Relaxed structures from a DFT study of HfBr4 adsorbed on TiN(111), with a full layer of O in the places of the next N

They can include metastable forms and reference structures, such as a clean host or a free molecule. Learned potentials proposed many of the starting structures, and made any amorphous part.

A slab (Br4HfN36O24Ti48), relaxed in r2SCAN+rVV10 with the first 48 atoms held:
113
Lattice="10.3475 0 0 -5.1737 8.9612 0 0 0 30" pbc="T T F"
O 1.725 0 5
O 6.898 0 5
O -0.862 1.494 5
O 4.311 1.494 5
O 1.725 2.987 5
O 6.898 2.987 5
O -0.862 4.481 5
O 4.311 4.481 5
O -3.449 5.974 5
O 1.725 5.974 5
O -0.862 7.468 5
O 4.311 7.468 5
Ti 3.449 0 5.95
Ti 8.623 0 5.95
Ti 0.862 1.494 5.95
Ti 6.036 1.494 5.95
Ti -1.725 2.987 5.95
Ti 3.449 2.987 5.95
Ti 0.862 4.481 5.95
Ti 6.036 4.481 5.95
Ti -1.725 5.974 5.95
Ti 3.449 5.974 5.95
Ti -4.311 7.468 5.95
Ti 0.862 7.468 5.95
N 0 0 7.17
N 5.174 0 7.17
N 2.587 1.494 7.17
N 7.761 1.494 7.17
N 0 2.987 7.17
N 5.174 2.987 7.17
N -2.587 4.481 7.17
N 2.587 4.481 7.17
N 0 5.974 7.17
N 5.174 5.974 7.17
N -2.587 7.468 7.17
N 2.587 7.468 7.17
Ti 1.725 0 8.389
Ti 6.898 0 8.389
Ti -0.862 1.494 8.389
Ti 4.311 1.494 8.389
Ti 1.725 2.987 8.389
Ti 6.898 2.987 8.389
Ti -0.862 4.481 8.389
Ti 4.311 4.481 8.389
Ti -3.449 5.974 8.389
Ti 1.725 5.974 8.389
Ti -0.862 7.468 8.389
Ti 4.311 7.468 8.389
N 3.45 0.001 9.609
N 8.624 0.002 9.609
N 0.863 1.495 9.609
N 6.036 1.495 9.609
N -1.724 2.989 9.609
N 3.45 2.989 9.609
N 0.864 4.482 9.609
N 6.037 4.482 9.609
N -1.724 5.976 9.609
N 3.451 5.976 9.609
N -4.311 7.469 9.609
N 0.864 7.469 9.609
Ti 0.001 0.003 10.818
Ti 5.175 0.002 10.819
Ti 2.588 1.496 10.818
Ti 7.761 1.497 10.819
Ti 0.001 2.991 10.819
Ti 5.175 2.99 10.819
Ti -2.585 4.484 10.821
Ti 2.59 4.483 10.819
Ti 0.002 5.977 10.818
Ti 5.176 5.977 10.821
Ti -2.585 7.47 10.821
Ti 2.59 7.471 10.819
N 1.726 0.004 12.059
N 6.9 0.003 12.058
N -0.861 1.498 12.058
N 4.312 1.495 12.058
N 1.726 2.99 12.057
N 6.9 2.99 12.059
N -0.86 4.483 12.059
N 4.313 4.484 12.059
N -3.447 5.977 12.059
N 1.728 5.977 12.058
N -0.861 7.471 12.059
N 4.312 7.47 12.059
Ti 3.456 0.012 13.306
Ti 8.63 0.012 13.301
Ti 0.87 1.506 13.302
Ti 6.045 1.506 13.302
Ti -1.718 3.001 13.306
Ti 3.456 3.001 13.302
Ti 0.869 4.493 13.301
Ti 6.044 4.493 13.299
Ti -1.718 5.987 13.298
Ti 3.458 5.987 13.306
Ti -4.304 7.479 13.298
Ti 0.869 7.481 13.302
O -0.001 0.008 14.221
O 5.175 0.002 14.229
O 2.587 1.496 14.228
O 7.761 1.496 14.229
O 0.002 2.99 14.228
O 5.172 2.984 14.221
O -2.585 4.484 14.23
O 2.588 4.482 14.228
O 0.007 5.976 14.221
O 5.175 5.975 14.23
O -2.587 7.47 14.23
O 2.589 7.47 14.229
Br 5.891 3.897 17.313
Br -1.15 6.162 17.316
Br 5.582 7.892 17.316
Hf 6.89 5.983 18.112
Br 6.889 5.981 20.556

A slab (Br4HfN36O24Ti48), relaxed in rev-vdW-DF2 with the first 48 atoms held:
113
Lattice="10.362 0 0 -5.181 8.9737 0 0 0 30.042" pbc="T T F"
O 1.727 0 5.007
O 6.908 0 5.007
O -0.863 1.496 5.007
O 4.317 1.496 5.007
O 1.727 2.991 5.007
O 6.908 2.991 5.007
O -0.863 4.487 5.007
O 4.317 4.487 5.007
O -3.454 5.982 5.007
O 1.727 5.982 5.007
O -0.863 7.479 5.007
O 4.317 7.479 5.007
Ti 3.454 0 5.958
Ti 8.635 0 5.958
Ti 0.863 1.496 5.958
Ti 6.045 1.496 5.958
Ti -1.727 2.991 5.958
Ti 3.454 2.991 5.958
Ti 0.863 4.487 5.958
Ti 6.045 4.487 5.958
Ti -1.727 5.982 5.958
Ti 3.454 5.982 5.958
Ti -4.317 7.479 5.958
Ti 0.863 7.479 5.958
N 0 0 7.18
N 5.181 0 7.18
N 2.591 1.496 7.18
N 7.772 1.496 7.18
N 0 2.991 7.18
N 5.181 2.991 7.18
N -2.591 4.487 7.18
N 2.591 4.487 7.18
N 0 5.982 7.18
N 5.181 5.982 7.18
N -2.591 7.479 7.18
N 2.591 7.479 7.18
Ti 1.727 0 8.401
Ti 6.908 0 8.401
Ti -0.863 1.496 8.401
Ti 4.317 1.496 8.401
Ti 1.727 2.991 8.401
Ti 6.908 2.991 8.401
Ti -0.863 4.487 8.401
Ti 4.317 4.487 8.401
Ti -3.454 5.982 8.401
Ti 1.727 5.982 8.401
Ti -0.863 7.479 8.401
Ti 4.317 7.479 8.401
N 3.455 0.001 9.621
N 8.636 0.002 9.621
N 0.864 1.498 9.621
N 6.045 1.497 9.621
N -1.726 2.993 9.621
N 3.454 2.992 9.622
N 0.864 4.489 9.621
N 6.045 4.488 9.621
N -1.726 5.984 9.621
N 3.455 5.984 9.621
N -4.316 7.48 9.621
N 0.865 7.48 9.621
Ti 0.002 0.003 10.834
Ti 5.182 0.003 10.834
Ti 2.592 1.497 10.834
Ti 7.773 1.498 10.831
Ti 0.001 2.995 10.833
Ti 5.182 2.993 10.833
Ti -2.59 4.491 10.834
Ti 2.592 4.49 10.831
Ti 0.001 5.986 10.834
Ti 5.183 5.985 10.834
Ti -2.589 7.481 10.836
Ti 2.594 7.481 10.833
N 1.728 0.003 12.072
N 6.91 0.003 12.071
N -0.863 1.499 12.071
N 4.319 1.498 12.071
N 1.728 2.994 12.071
N 6.909 2.993 12.071
N -0.861 4.489 12.071
N 4.318 4.489 12.071
N -3.453 5.984 12.072
N 1.729 5.984 12.071
N -0.862 7.481 12.072
N 4.318 7.481 12.071
Ti 3.459 0.009 13.313
Ti 8.642 0.01 13.319
Ti 0.871 1.505 13.319
Ti 6.05 1.507 13.319
Ti -1.72 3.003 13.316
Ti 3.461 3.002 13.317
Ti 0.869 4.498 13.32
Ti 6.052 4.5 13.32
Ti -1.722 5.995 13.313
Ti 3.46 5.995 13.319
Ti -4.309 7.489 13.31
Ti 0.867 7.49 13.317
O -0.001 0.005 14.25
O 5.186 0.001 14.25
O 2.589 1.5 14.25
O 0.004 5.984 14.25
O 5.18 5.98 14.25
O 7.772 1.497 14.253
O 0.001 2.993 14.254
O 5.181 2.992 14.254
O 2.591 4.488 14.253
O 7.77 4.485 14.25
O -2.59 7.479 14.264
O 2.592 7.48 14.254
Br 3.75 0.515 17.365
Br -1.43 5.452 17.366
Br 5.436 7.469 17.365
Hf -2.595 7.471 18.148
Br -2.596 7.47 20.603

A slab (Br4HfN36O24Ti48), relaxed in vdW-DF2 with the first 48 atoms held:
113
Lattice="10.6041 0 0 -5.3021 9.1834 0 0 0 30.744" pbc="T T F"
O 1.768 0 5.124
O 7.069 0 5.124
O -0.883 1.531 5.124
O 4.418 1.531 5.124
O 1.768 3.061 5.124
O 7.069 3.061 5.124
O -0.883 4.592 5.124
O 4.418 4.592 5.124
O -3.535 6.122 5.124
O 1.768 6.122 5.124
O -0.883 7.653 5.124
O 4.418 7.653 5.124
Ti 3.534 0 6.098
Ti 8.837 0 6.098
Ti 0.883 1.531 6.098
Ti 6.186 1.531 6.098
Ti -1.768 3.061 6.098
Ti 3.534 3.061 6.098
Ti 0.883 4.592 6.098
Ti 6.186 4.592 6.098
Ti -1.768 6.122 6.098
Ti 3.534 6.122 6.098
Ti -4.418 7.653 6.098
Ti 0.883 7.653 6.098
N 0 0 7.348
N 5.302 0 7.348
N 2.651 1.531 7.348
N 7.953 1.531 7.348
N 0 3.061 7.348
N 5.302 3.061 7.348
N -2.651 4.592 7.348
N 2.651 4.592 7.348
N 0 6.122 7.348
N 5.302 6.122 7.348
N -2.651 7.653 7.348
N 2.651 7.653 7.348
Ti 1.768 0 8.597
Ti 7.069 0 8.597
Ti -0.883 1.531 8.597
Ti 4.418 1.531 8.597
Ti 1.768 3.061 8.597
Ti 7.069 3.061 8.597
Ti -0.883 4.592 8.597
Ti 4.418 4.592 8.597
Ti -3.535 6.122 8.597
Ti 1.768 6.122 8.597
Ti -0.883 7.653 8.597
Ti 4.418 7.653 8.597
N 3.535 0.001 9.847
N 8.838 0.001 9.847
N 0.884 1.532 9.847
N 6.186 1.531 9.847
N -1.767 3.063 9.847
N 3.535 3.062 9.847
N 0.884 4.593 9.847
N 6.186 4.592 9.846
N -1.767 6.124 9.846
N 3.536 6.123 9.847
N -4.418 7.654 9.847
N 0.885 7.654 9.847
Ti 0.001 0.002 11.086
Ti 5.302 0.001 11.086
Ti 2.651 1.531 11.086
Ti 7.954 1.532 11.082
Ti 0 3.064 11.085
Ti 5.302 3.062 11.085
Ti -2.651 4.594 11.087
Ti 2.651 4.594 11.082
Ti 0 6.124 11.086
Ti 5.304 6.123 11.086
Ti -2.65 7.654 11.087
Ti 2.654 7.654 11.085
N 7.072 0.002 12.35
N -0.883 1.534 12.35
N 1.768 3.064 12.35
N 7.07 3.062 12.35
N 4.419 4.593 12.349
N 1.77 6.124 12.35
N 1.769 0.003 12.351
N 4.42 1.534 12.35
N -0.882 4.593 12.35
N -3.534 6.124 12.351
N -0.882 7.655 12.351
N 4.418 7.655 12.35
Ti 3.541 0.011 13.631
Ti 8.846 0.013 13.64
Ti 0.893 1.542 13.641
Ti 6.193 1.545 13.639
Ti -1.758 3.076 13.637
Ti 3.543 3.075 13.637
Ti 0.891 4.606 13.641
Ti 6.196 4.609 13.642
Ti -1.761 6.139 13.63
Ti 3.543 6.138 13.64
Ti -4.408 7.666 13.628
Ti 0.889 7.667 13.639
O -0.001 0.007 14.558
O 5.308 0.002 14.558
O 2.649 1.537 14.558
O 7.954 1.532 14.561
O 0.001 3.064 14.563
O 5.303 3.062 14.563
O 2.652 4.594 14.561
O 7.951 4.59 14.559
O 0.006 6.125 14.558
O 5.301 6.119 14.559
O -2.649 7.656 14.572
O 2.653 7.655 14.563
Br 3.845 0.537 17.748
Br -1.458 5.611 17.744
Br 5.588 7.665 17.744
Hf -2.644 7.665 18.548
Br -2.646 7.662 21.048
